Relaxed structures from a DFT study of interstitial Na at the double Shockley stacking fault (6,2) on (0001) in SiC (P63mc); 4H polytype

They can include metastable forms, forms that only their symmetry keeps from distorting, and reference structures, such as a clean host or a free molecule. Many lattices were held, and may come from another functional. Learned potentials proposed many of the starting structures, and made any amorphous part.

A periodic cell with the fault and a point defect at one site (144 C, 1 Na and 144 Si atoms, charge +1), relaxed in r2SCAN:
289
Lattice="9.2277 -5.3276 0 0 10.6552 0 -1.538 0.8879 30.1994" pbc="T T T"
Si 4.615 -2.665 0.012
Si 7.691 -2.664 0.013
Si 0 -0.001 0.012
Si 3.076 0 0.012
Si 6.153 -0.001 0.012
Si 1.538 2.664 0.012
Si 4.614 2.664 0.012
Si 7.69 2.663 0.013
Si 0.001 5.327 0.013
Si 3.076 5.327 0.013
Si 6.152 5.327 0.013
Si 1.538 7.991 0.012
C 4.615 -2.665 1.894
C 7.691 -2.665 1.895
C 0.001 -0.001 1.894
C 3.077 -0.001 1.894
C 6.153 -0.001 1.894
C 1.539 2.663 1.894
C 4.615 2.663 1.894
C 7.691 2.663 1.895
C 0.002 5.327 1.895
C 3.077 5.327 1.895
C 6.153 5.327 1.895
C 1.539 7.99 1.894
Si 7.691 -4.441 2.524
Si 3.077 -1.777 2.524
Si 6.153 -1.777 2.524
Si 1.539 0.887 2.524
Si 4.616 0.887 2.524
Si 7.691 0.887 2.524
Si 0.002 3.551 2.524
Si 3.077 3.551 2.524
Si 6.153 3.551 2.524
Si 1.539 6.215 2.524
Si 4.615 6.215 2.524
Si 0.002 8.878 2.524
C 7.692 -4.441 4.414
C 3.078 -1.777 4.414
C 6.154 -1.777 4.414
C 1.54 0.887 4.414
C 4.616 0.887 4.414
C 7.692 0.887 4.414
C 0.002 3.551 4.414
C 3.078 3.551 4.414
C 6.154 3.551 4.414
C 1.54 6.215 4.414
C 4.616 6.215 4.414
C 0.002 8.878 4.414
Si 4.616 -2.665 5.034
Si 7.692 -2.665 5.034
Si 0.002 -0.001 5.034
Si 3.078 -0.001 5.034
Si 6.154 -0.001 5.034
Si 1.54 2.663 5.034
Si 4.616 2.663 5.034
Si 7.692 2.663 5.035
Si 0.002 5.327 5.035
Si 3.078 5.327 5.035
Si 6.154 5.327 5.035
Si 1.54 7.991 5.034
C 4.615 -2.664 6.92
C 7.691 -2.664 6.92
C 0.001 -0.001 6.92
C 3.078 -0.001 6.92
C 6.153 -0.001 6.92
C 1.539 2.663 6.92
C 4.615 2.663 6.92
C 7.691 2.663 6.92
C 0.002 5.327 6.92
C 3.077 5.327 6.92
C 6.153 5.327 6.92
C 1.54 7.991 6.92
Si 6.153 -3.552 7.546
Si 1.54 -0.888 7.545
Si 4.616 -0.888 7.546
Si 7.691 -0.888 7.546
Si 0.002 1.775 7.545
Si 3.077 1.775 7.545
Si 6.153 1.775 7.546
Si 1.54 4.439 7.546
Si 4.615 4.439 7.546
Si 7.691 4.439 7.546
Si 0.002 7.103 7.546
Si 3.078 7.103 7.546
C 6.154 -3.553 9.44
C 1.54 -0.887 9.439
C 4.616 -0.889 9.441
C 7.692 -0.889 9.44
C 0.003 1.775 9.439
C 3.077 1.775 9.439
C 6.153 1.775 9.44
C 1.54 4.439 9.441
C 4.615 4.439 9.44
C 7.691 4.439 9.441
C 0.002 7.104 9.44
C 3.078 7.104 9.44
Si 4.617 -2.665 10.057
Si 7.693 -2.665 10.055
Si 0.002 0 10.056
Si 3.078 0 10.056
Si 6.154 -0.001 10.057
Si 1.54 2.663 10.056
Si 4.614 2.662 10.055
Si 7.691 2.663 10.057
Si 0.002 5.328 10.057
Si 3.078 5.328 10.057
Si 6.153 5.327 10.057
Si 1.54 7.993 10.055
C 4.618 -2.665 11.949
C 7.696 -2.667 11.945
C 0.002 0 11.948
C 3.078 -0.001 11.948
C 6.156 -0.002 11.949
C 1.54 2.663 11.948
C 4.612 2.661 11.945
C 7.689 2.662 11.948
C 0.003 5.33 11.948
C 3.078 5.33 11.948
C 6.152 5.325 11.948
C 1.54 7.996 11.945
Si 3.08 -1.776 12.563
Si 6.161 -1.781 12.561
Si 1.54 0.887 12.568
Si 4.617 0.885 12.563
Si 7.692 0.887 12.569
Si 6.147 3.547 12.561
Si 0.003 3.553 12.563
Si 3.077 3.553 12.563
Si 1.54 6.223 12.561
Si 4.616 6.215 12.569
Si 7.691 6.213 12.563
Si 0 8.879 12.563
C 3.085 -1.775 14.458
C 6.171 -1.786 14.452
C 1.54 0.888 14.463
C 4.619 0.881 14.458
C 7.692 0.887 14.465
C 6.137 3.541 14.452
C 0.007 3.557 14.458
C 3.074 3.557 14.458
C 1.54 6.235 14.452
C 4.616 6.215 14.465
C 7.69 6.209 14.458
C -0.005 8.88 14.458
Si 4.639 -0.902 15.048
Si 7.669 4.426 15.048
Si 1.54 4.466 15.048
Si 7.699 -0.887 15.084
Si -0.002 1.778 15.072
Si 3.083 1.778 15.072
Si 6.152 1.769 15.084
Si 4.609 4.44 15.084
Si -0.002 7.108 15.084
Si 3.083 7.108 15.084
Si 6.156 7.097 15.084
Si 1.54 9.762 15.072
C 4.713 -0.944 16.942
C 7.594 4.383 16.942
C 1.54 4.553 16.942
C 7.71 -0.887 16.981
C -0.02 1.788 16.961
C 3.099 1.788 16.961
C 6.145 1.759 16.981
C 4.597 4.441 16.981
C -0.009 7.119 16.981
C 3.087 7.119 16.981
C 6.162 7.087 16.981
C 1.54 9.743 16.961
Si 3.256 -0.103 17.535
Si 1.539 2.87 17.535
Si -0.176 10.553 17.536
Si 7.686 -2.661 17.615
Si 6.192 -0.004 17.617
Si 7.669 2.632 17.617
Si 4.621 2.667 17.615
Si 6.115 5.324 17.617
Si -0.015 5.363 17.617
Si 3.094 5.363 17.617
Si 1.539 7.985 17.615
Si 4.638 7.96 17.617
Na 1.541 0.889 18.258
C 4.621 -2.667 19.503
C 7.692 -2.664 19.506
C 3.104 -0.015 19.529
C 6.159 -0.003 19.503
C 1.538 2.696 19.529
C 4.613 2.663 19.506
C 7.684 2.66 19.503
C 0 5.335 19.503
C 3.077 5.335 19.503
C 6.146 5.325 19.503
C 1.538 7.994 19.506
C -0.026 10.64 19.529
Si 6.155 -1.777 20.14
Si 4.629 0.889 20.148
Si 7.69 0.888 20.141
Si -0.007 3.564 20.148
Si 3.084 3.564 20.148
Si 6.149 3.55 20.14
Si 1.538 6.22 20.14
Si 4.614 6.216 20.141
Si 7.676 6.217 20.148
Si -0.006 8.867 20.148
Si 3.083 8.867 20.148
Si 1.538 0.889 20.364
C 7.687 -4.436 22.033
C 6.149 -1.774 22.024
C 4.615 0.891 22.033
C 7.689 0.889 22.023
C -0.004 3.553 22.033
C 3.078 3.553 22.033
C 6.153 3.553 22.024
C 1.537 6.214 22.024
C 4.613 6.216 22.023
C 0 8.877 22.033
C 3.074 8.877 22.033
C 1.537 0.889 22.148
Si 6.147 -3.549 22.667
Si 4.614 -0.888 22.668
Si 7.685 -0.885 22.667
Si -0.027 1.792 22.702
Si 3.101 1.792 22.702
Si 6.155 1.779 22.667
Si 1.537 4.441 22.668
Si 4.617 4.443 22.667
Si 7.688 4.44 22.668
Si -0.001 7.099 22.667
Si 3.076 7.099 22.667
Si 1.537 9.738 22.702
C 6.149 -3.55 24.553
C 4.612 -0.887 24.555
C 7.687 -0.886 24.553
C -0.008 1.781 24.574
C 3.082 1.781 24.574
C 6.153 1.777 24.553
C 1.537 4.44 24.555
C 4.615 4.441 24.553
C 7.69 4.441 24.555
C -0.001 7.102 24.554
C 3.075 7.102 24.553
C 1.537 9.76 24.574
Si 6.151 -1.775 25.184
Si 1.537 0.889 25.192
Si 4.619 0.888 25.191
Si 7.689 0.888 25.184
Si -0.003 3.558 25.191
Si 3.077 3.558 25.191
Si 6.152 3.553 25.184
Si 1.537 6.216 25.185
Si 4.613 6.216 25.184
Si 7.683 6.215 25.191
Si -0.004 8.876 25.191
Si 3.079 8.875 25.191
C 3.077 -1.777 27.068
C 6.152 -1.776 27.064
C 1.538 0.888 27.068
C 4.616 0.887 27.068
C 7.69 0.888 27.064
C 0 3.554 27.068
C 3.076 3.554 27.068
C 6.151 3.552 27.064
C 1.538 6.216 27.064
C 4.614 6.216 27.064
C 7.687 6.215 27.068
C -0.002 8.878 27.068
Si 4.615 -2.665 27.701
Si 7.689 -2.663 27.7
Si 3.077 -0.001 27.701
Si 6.153 -0.001 27.701
Si 1.538 2.665 27.701
Si 4.614 2.664 27.7
Si 7.688 2.663 27.701
Si 0 5.329 27.701
Si 3.076 5.329 27.701
Si 6.15 5.327 27.701
Si 1.538 7.991 27.7
Si -0.001 10.655 27.701
C 4.615 -2.665 29.587
C 7.69 -2.664 29.587
C 0 -0.001 29.587
C 3.077 -0.001 29.587
C 6.153 -0.001 29.587
C 1.538 2.664 29.587
C 4.614 2.663 29.587
C 7.69 2.663 29.587
C 0.001 5.328 29.587
C 3.076 5.328 29.587
C 6.152 5.327 29.587
C 1.538 7.991 29.587

A periodic cell with the fault and a point defect at one site (144 C, 1 Na and 144 Si atoms, charge +1), relaxed in r2SCAN:
289
Lattice="9.2277 -5.3276 0 0 10.6552 0 -1.538 0.8879 30.1994" pbc="T T T"
Si 7.686 -2.662 0.002
Si 6.192 -0.005 0.003
Si 9.213 0.035 0.003
Si 7.668 2.631 0.003
Si 4.62 2.666 0.002
Si 6.114 5.323 0.003
Si 3.094 5.363 0.003
Si 1.539 7.985 0.001
Si 4.638 7.959 0.003
Na 1.539 0.888 0.649
C 4.623 -2.67 1.888
C 7.695 -2.667 1.892
C 3.105 -0.017 1.911
C 6.161 -0.006 1.888
C 1.539 2.695 1.911
C 4.612 2.66 1.892
C 7.684 2.658 1.888
C 0.002 5.335 1.888
C 3.078 5.335 1.888
C 6.146 5.322 1.888
C 1.54 7.994 1.892
C -0.027 10.638 1.911
Si 6.159 -1.78 2.531
Si 4.63 0.884 2.538
Si 7.692 0.887 2.532
Si 6.149 3.548 2.531
Si -0.003 3.564 2.538
Si 3.082 3.564 2.538
Si 1.54 6.22 2.531
Si 4.616 6.214 2.532
Si 7.677 6.211 2.538
Si -0.008 8.867 2.538
Si 3.087 8.867 2.538
Si 1.54 0.887 2.756
C 6.154 -1.778 4.42
C 4.617 0.887 4.429
C 7.692 0.886 4.42
C 0.001 3.551 4.429
C 3.079 3.551 4.429
C 6.153 3.55 4.42
C 1.54 6.214 4.42
C 4.616 6.214 4.42
C 7.69 6.214 4.429
C 0.001 8.876 4.428
C 3.078 8.876 4.428
C 1.54 0.886 4.543
Si 4.619 -2.667 5.056
Si 7.689 -2.664 5.059
Si 3.103 -0.016 5.092
Si 6.157 -0.003 5.056
Si 1.54 2.692 5.091
Si 4.618 2.664 5.059
Si 7.688 2.66 5.056
Si 0.001 5.33 5.056
Si 3.078 5.33 5.056
Si 6.15 5.324 5.056
Si 1.54 7.987 5.059
Si -0.024 10.639 5.092
C 4.617 -2.665 6.936
C 7.691 -2.664 6.938
C 6.154 -0.002 6.936
C 4.615 2.663 6.938
C 7.689 2.663 6.936
C 0.001 5.329 6.937
C 3.076 5.329 6.936
C 6.151 5.326 6.936
C 1.539 7.991 6.938
C 3.084 -0.005 6.957
C 1.539 2.671 6.956
C -0.006 10.651 6.956
Si 4.622 -0.893 7.582
Si 7.692 -0.888 7.574
Si -0.002 1.777 7.582
Si 3.08 1.777 7.582
Si 6.152 1.774 7.574
Si 1.539 4.447 7.582
Si 4.613 4.44 7.574
Si 7.684 4.435 7.582
Si 0 7.104 7.574
Si 3.078 7.104 7.574
Si 6.153 7.101 7.574
Si 1.539 9.763 7.582
C 6.153 -3.552 9.46
C 1.538 -0.888 9.464
C 4.617 -0.889 9.465
C 7.691 -0.888 9.46
C 0 1.776 9.464
C 3.077 1.776 9.464
C 6.152 1.775 9.46
C 1.538 4.443 9.465
C 4.613 4.44 9.46
C 7.687 4.438 9.465
C -0.001 7.105 9.46
C 3.077 7.104 9.46
Si 4.615 -2.665 10.09
Si 7.69 -2.663 10.09
Si -0.001 0 10.091
Si 3.077 -0.001 10.091
Si 6.153 0 10.09
Si 1.538 2.665 10.091
Si 4.615 2.664 10.089
Si 7.689 2.663 10.09
Si 0 5.329 10.09
Si 3.077 5.329 10.09
Si 6.151 5.328 10.09
Si 1.538 7.991 10.089
C 4.614 -2.664 11.97
C 7.69 -2.663 11.97
C 0 0.001 11.971
C 3.077 0 11.971
C 6.153 0.001 11.971
C 1.538 2.665 11.971
C 4.615 2.665 11.97
C 7.69 2.664 11.971
C 0 5.329 11.971
C 3.077 5.329 11.97
C 6.152 5.329 11.971
C 1.538 7.992 11.97
Si 7.69 -4.439 12.598
Si 3.076 -1.776 12.598
Si 6.152 -1.775 12.598
Si 1.538 0.889 12.598
Si 4.615 0.889 12.598
Si 7.69 0.889 12.598
Si 0 3.553 12.598
Si 3.077 3.553 12.598
Si 6.152 3.553 12.598
Si 1.538 6.216 12.598
Si 4.614 6.216 12.598
Si 0 8.88 12.598
C 7.69 -4.438 14.481
C 3.076 -1.775 14.481
C 6.152 -1.774 14.481
C 1.538 0.889 14.481
C 4.614 0.889 14.481
C 7.69 0.889 14.481
C 0 3.553 14.481
C 3.076 3.553 14.481
C 6.152 3.553 14.481
C 1.538 6.217 14.481
C 4.614 6.217 14.481
C 0 8.881 14.481
Si 6.152 -3.55 15.106
Si 1.538 -0.887 15.106
Si 4.614 -0.887 15.106
Si 7.69 -0.886 15.106
Si 0 1.777 15.106
Si 3.076 1.777 15.106
Si 6.152 1.777 15.106
Si 1.538 4.441 15.106
Si 4.614 4.441 15.106
Si 7.69 4.441 15.106
Si 0 7.105 15.106
Si 3.076 7.105 15.106
C 6.152 -3.55 16.991
C 1.538 -0.886 16.991
C 4.614 -0.886 16.991
C 7.69 -0.886 16.991
C 0 1.778 16.992
C 3.076 1.778 16.991
C 6.152 1.778 16.991
C 1.538 4.442 16.991
C 4.614 4.442 16.991
C 7.69 4.442 16.991
C 0 7.105 16.991
C 3.076 7.105 16.991
Si 4.614 -2.662 17.614
Si 7.69 -2.662 17.614
Si 0 0.002 17.614
Si 3.076 0.002 17.614
Si 6.152 0.002 17.614
Si 1.538 2.666 17.614
Si 4.614 2.666 17.614
Si 7.69 2.666 17.614
Si 0 5.329 17.614
Si 3.076 5.33 17.614
Si 6.152 5.33 17.614
Si 1.538 7.993 17.614
C 4.613 -2.661 19.501
C 7.689 -2.661 19.502
C -0.001 0.003 19.502
C 3.074 0.003 19.501
C 6.151 0.003 19.501
C 1.537 2.666 19.502
C 4.613 2.667 19.501
C 7.689 2.666 19.501
C -0.001 5.329 19.501
C 3.075 5.33 19.501
C 6.152 5.331 19.501
C 1.537 7.994 19.501
Si 7.689 -4.437 20.122
Si 3.074 -1.773 20.12
Si 6.151 -1.773 20.121
Si 1.536 0.891 20.123
Si 4.612 0.891 20.12
Si 7.689 0.89 20.121
Si -0.001 3.554 20.122
Si 3.075 3.555 20.121
Si 6.151 3.555 20.12
Si 1.537 6.218 20.12
Si 4.613 6.219 20.12
Si -0.001 8.882 20.121
C 7.689 -4.436 22.012
C 3.074 -1.772 22.009
C 6.15 -1.773 22.01
C 1.536 0.891 22.013
C 4.612 0.891 22.009
C 7.689 0.89 22.009
C -0.001 3.554 22.012
C 3.075 3.555 22.01
C 6.151 3.556 22.009
C 1.536 6.218 22.009
C 4.613 6.219 22.009
C -0.001 8.882 22.01
Si 6.151 -3.549 22.634
Si 1.537 -0.885 22.634
Si 4.612 -0.885 22.632
Si 7.688 -0.885 22.634
Si -0.001 1.779 22.638
Si 3.075 1.779 22.634
Si 6.151 1.779 22.629
Si 1.537 4.442 22.634
Si 4.613 4.443 22.632
Si 7.689 4.443 22.634
Si -0.001 7.106 22.631
Si 3.075 7.106 22.629
C 6.151 -3.549 24.532
C 1.538 -0.887 24.531
C 4.612 -0.885 24.527
C 7.689 -0.886 24.531
C 0 1.778 24.539
C 3.076 1.778 24.531
C 6.151 1.778 24.522
C 1.538 4.442 24.532
C 4.614 4.442 24.527
C 7.689 4.441 24.531
C -0.001 7.105 24.526
C 3.075 7.105 24.522
Si 6.149 -1.772 25.144
Si 1.54 0.888 25.149
Si 4.617 0.891 25.139
Si 7.687 0.892 25.139
Si 0 3.556 25.149
Si 3.078 3.555 25.144
Si 6.15 3.55 25.139
Si 1.54 6.22 25.139
Si 4.61 6.218 25.139
Si 7.687 6.216 25.149
Si 0 8.878 25.144
Si 3.077 8.878 25.139
C 6.148 -1.772 27.035
C 1.546 0.884 27.048
C 4.624 0.889 27.031
C 7.686 0.896 27.031
C 6.149 3.544 27.03
C 0.001 3.56 27.048
C 3.081 3.555 27.035
C 1.544 6.224 27.031
C 4.606 6.217 27.031
C 7.684 6.212 27.048
C 0.001 8.874 27.034
C 3.081 8.872 27.031
Si 3.101 -0.013 27.632
Si 6.129 5.314 27.632
Si 0.001 5.355 27.633
Si 7.68 -2.658 27.658
Si 6.158 0.001 27.664
Si 1.549 2.67 27.658
Si 4.613 2.66 27.664
Si 7.688 2.669 27.664
Si 3.072 5.328 27.664
Si 1.542 7.996 27.664
Si 4.617 7.987 27.664
Si 0.001 10.644 27.657
C 3.175 -0.057 29.529
C 6.055 5.27 29.529
C 0.002 5.441 29.529
C 7.671 -2.653 29.55
C 6.173 0 29.567
C 4.606 2.645 29.567
C 1.559 2.675 29.551
C 7.68 2.679 29.567
C 3.058 5.328 29.567
C 1.55 8.008 29.567
C 4.624 7.974 29.567
C 0.001 10.632 29.55
Si 1.716 0.786 30.117
Si 0.001 3.755 30.117
Si 7.514 6.113 30.117

A periodic cell with the fault and a point defect at one site (144 C, 1 Na and 144 Si atoms, charge +1), relaxed in r2SCAN:
289
Lattice="9.2277 -5.3276 0 0 10.6552 0 -1.538 0.8879 30.1994" pbc="T T T"
Si 4.615 -2.664 0.006
Si 7.691 -2.664 0.006
Si 0.001 0 0.006
Si 3.077 0 0.006
Si 6.153 0 0.006
Si 1.539 2.663 0.006
Si 4.615 2.663 0.006
Si 7.691 2.663 0.006
Si 0.001 5.327 0.006
Si 3.077 5.327 0.006
Si 6.153 5.327 0.006
Si 1.539 7.991 0.006
C 4.615 -2.664 1.891
C 7.691 -2.664 1.891
C 0.001 -0.001 1.89
C 3.077 -0.001 1.89
C 6.153 -0.001 1.89
C 1.539 2.663 1.89
C 4.615 2.663 1.89
C 7.691 2.663 1.891
C 0.001 5.327 1.891
C 3.077 5.327 1.89
C 6.153 5.327 1.89
C 1.539 7.991 1.891
Si 7.691 -4.44 2.518
Si 3.077 -1.776 2.518
Si 6.153 -1.776 2.518
Si 1.539 0.887 2.518
Si 4.615 0.887 2.518
Si 7.691 0.887 2.518
Si 0.001 3.551 2.518
Si 3.077 3.551 2.518
Si 6.153 3.551 2.518
Si 1.539 6.215 2.518
Si 4.615 6.215 2.518
Si 0.001 8.879 2.518
C 7.69 -4.44 4.41
C 3.077 -1.776 4.41
C 6.153 -1.776 4.41
C 1.539 0.887 4.41
C 4.615 0.887 4.41
C 7.691 0.888 4.41
C 0.001 3.551 4.41
C 3.077 3.551 4.41
C 6.152 3.551 4.41
C 1.539 6.215 4.41
C 4.614 6.215 4.41
C 0.001 8.879 4.41
Si 4.615 -2.664 5.028
Si 7.69 -2.665 5.028
Si 0 0 5.028
Si 3.077 0 5.028
Si 6.153 0 5.028
Si 1.539 2.663 5.028
Si 4.615 2.663 5.028
Si 7.69 2.663 5.028
Si 0.001 5.327 5.028
Si 3.076 5.327 5.028
Si 6.152 5.327 5.028
Si 1.539 7.991 5.028
C 4.614 -2.664 6.916
C 7.69 -2.665 6.916
C -0.001 0 6.916
C 3.077 0 6.916
C 6.153 -0.001 6.917
C 1.538 2.664 6.916
C 4.614 2.663 6.916
C 7.69 2.664 6.916
C 0.001 5.328 6.916
C 3.075 5.328 6.916
C 6.151 5.327 6.917
C 1.538 7.992 6.917
Si 6.151 -3.552 7.54
Si 1.538 -0.886 7.539
Si 4.615 -0.889 7.54
Si 7.691 -0.889 7.539
Si 0 1.776 7.54
Si 3.076 1.776 7.54
Si 6.153 1.775 7.54
Si 1.538 4.439 7.54
Si 4.612 4.439 7.539
Si 7.689 4.439 7.54
Si 0 7.104 7.54
Si 3.076 7.104 7.54
C 1.538 -0.884 9.434
C 4.616 -0.889 9.437
C 7.694 -0.891 9.434
C 0 1.776 9.437
C 3.076 1.775 9.437
C 6.154 1.774 9.437
C 1.538 4.439 9.437
C 4.61 4.437 9.434
C 7.688 4.439 9.437
C 0.001 7.106 9.437
C 3.075 7.106 9.437
C 6.15 7.102 9.437
Si 7.689 -2.666 10.049
Si 3.078 0 10.05
Si 6.159 -0.004 10.047
Si 4.615 2.661 10.05
Si 0.002 5.329 10.05
Si 3.075 5.329 10.05
Si 6.145 5.323 10.047
Si 1.538 7.999 10.047
Si -0.002 10.655 10.05
Si 4.614 -2.664 10.055
Si 1.538 2.663 10.054
Si 7.69 2.663 10.055
C 7.688 -2.671 11.944
C 3.084 0 11.944
C 6.169 -0.01 11.938
C 1.539 2.663 11.949
C 4.617 2.657 11.944
C 0.005 5.332 11.944
C 3.072 5.333 11.944
C 6.136 5.317 11.938
C 1.539 8.01 11.938
C -0.006 10.656 11.944
C 4.614 -2.664 11.95
C 7.69 2.663 11.95
Si 4.638 0.874 12.534
Si 1.539 6.242 12.534
Si 7.667 6.202 12.534
Si 3.081 -1.771 12.57
Si 6.155 -1.783 12.57
Si 1.539 0.882 12.558
Si 7.697 0.888 12.57
Si 6.15 3.545 12.57
Si -0.004 3.554 12.558
Si 3.081 3.554 12.558
Si 4.608 6.216 12.57
Si -0.004 8.884 12.57
C 4.712 0.831 14.428
C 1.539 0.863 14.447
C -0.02 3.563 14.447
C 3.098 3.563 14.448
C 7.593 6.158 14.428
C 1.539 6.328 14.428
C 3.087 -1.761 14.467
C 6.161 -1.793 14.467
C 7.71 0.888 14.468
C 6.144 3.534 14.467
C 4.596 6.216 14.468
C -0.009 8.894 14.468
Si -0.178 1.672 15.021
Si 3.255 1.673 15.022
Si 1.539 4.645 15.022
Si 4.637 -0.92 15.103
Si 7.685 -0.885 15.101
Si 6.191 1.771 15.103
Si 4.62 4.442 15.101
Si 7.668 4.407 15.103
Si -0.015 7.138 15.103
Si 3.093 7.138 15.103
Si 6.114 7.099 15.103
Si 1.539 9.76 15.101
Na 1.537 2.663 15.744
C 1.539 -0.887 16.992
C 4.621 -0.893 16.99
C 7.693 -0.89 16.992
C -0.026 1.76 17.015
C 3.104 1.76 17.015
C 6.159 1.772 16.99
C 4.613 4.438 16.992
C 7.685 4.435 16.99
C 1.539 4.47 17.015
C 0.001 7.11 16.99
C 3.077 7.11 16.99
C 6.147 7.1 16.99
Si 4.615 -2.665 17.628
Si 7.676 -2.664 17.635
Si 3.083 -0.014 17.635
Si 6.156 -0.003 17.627
Si 4.629 2.664 17.635
Si 7.691 2.663 17.628
Si -0.007 5.339 17.635
Si 3.085 5.339 17.635
Si 6.15 5.325 17.627
Si 1.539 7.994 17.627
Si -0.005 10.642 17.635
Si 1.539 2.663 17.851
C 4.615 -2.665 19.512
C 7.689 -2.662 19.52
C 3.076 -0.004 19.52
C 6.151 0 19.511
C 4.617 2.666 19.52
C 7.691 2.663 19.512
C -0.002 5.327 19.52
C 3.08 5.327 19.52
C 6.155 5.328 19.511
C 1.539 7.988 19.511
C 0.003 10.651 19.52
C 1.539 2.663 19.636
Si 7.69 -4.441 20.15
Si 6.149 -1.774 20.149
Si 4.616 0.887 20.149
Si 7.686 0.889 20.149
Si 6.157 3.554 20.149
Si 1.539 6.215 20.15
Si 4.62 6.217 20.149
Si 0.001 8.874 20.149
Si 3.076 8.874 20.149
Si 1.539 0.857 20.185
Si -0.025 3.566 20.185
Si 3.103 3.566 20.185
C 7.691 -4.439 22.03
C 6.15 -1.774 22.029
C 1.539 0.879 22.05
C 4.614 0.888 22.03
C 7.688 0.889 22.029
C -0.007 3.556 22.05
C 3.084 3.556 22.05
C 6.154 3.553 22.029
C 1.538 6.215 22.03
C 4.617 6.216 22.029
C 0.001 8.877 22.029
C 3.076 8.877 22.029
Si 6.153 -3.55 22.666
Si 4.613 -0.889 22.666
Si 7.683 -0.884 22.675
Si -0.002 1.774 22.674
Si 3.08 1.774 22.674
Si 6.152 1.778 22.666
Si 1.539 4.443 22.674
Si 4.622 4.444 22.675
Si 7.692 4.439 22.666
Si -0.001 7.102 22.666
Si 3.078 7.102 22.666
Si 1.538 9.759 22.675
C 6.153 -3.551 24.553
C 4.613 -0.888 24.553
C 7.687 -0.886 24.558
C 0 1.776 24.557
C 3.077 1.776 24.557
C 6.152 1.777 24.553
C 1.539 4.44 24.557
C 4.617 4.441 24.558
C 7.691 4.44 24.553
C 0 7.103 24.553
C 3.077 7.103 24.553
C 1.539 9.764 24.558
Si 7.69 -4.44 25.182
Si 3.077 -1.777 25.182
Si 6.151 -1.776 25.182
Si 1.539 0.886 25.183
Si 4.615 0.887 25.182
Si 7.689 0.889 25.182
Si -0.001 3.552 25.183
Si 3.078 3.552 25.183
Si 6.154 3.552 25.182
Si 1.539 6.216 25.182
Si 4.616 6.217 25.182
Si 0 8.878 25.182
C 7.69 -4.44 27.062
C 3.077 -1.776 27.063
C 6.152 -1.776 27.063
C 1.539 0.887 27.063
C 4.615 0.888 27.062
C 7.691 0.888 27.063
C 0.001 3.552 27.063
C 3.077 3.552 27.063
C 6.154 3.551 27.062
C 1.539 6.216 27.062
C 4.615 6.216 27.063
C 0.001 8.879 27.062
Si 4.615 -2.664 27.695
Si 7.69 -2.664 27.694
Si 0.001 0 27.694
Si 3.077 0 27.694
Si 6.153 0 27.695
Si 1.539 2.664 27.694
Si 4.615 2.664 27.694
Si 7.691 2.664 27.695
Si 0.001 5.328 27.694
Si 3.077 5.328 27.694
Si 6.153 5.327 27.694
Si 1.539 7.991 27.694
C 4.615 -2.664 29.583
C 7.691 -2.664 29.583
C 0.001 0 29.583
C 3.077 0 29.583
C 6.153 0 29.583
C 1.539 2.663 29.583
C 4.615 2.663 29.583
C 7.691 2.663 29.583
C 0.001 5.327 29.583
C 3.077 5.327 29.583
C 6.153 5.327 29.583
C 1.539 7.991 29.583
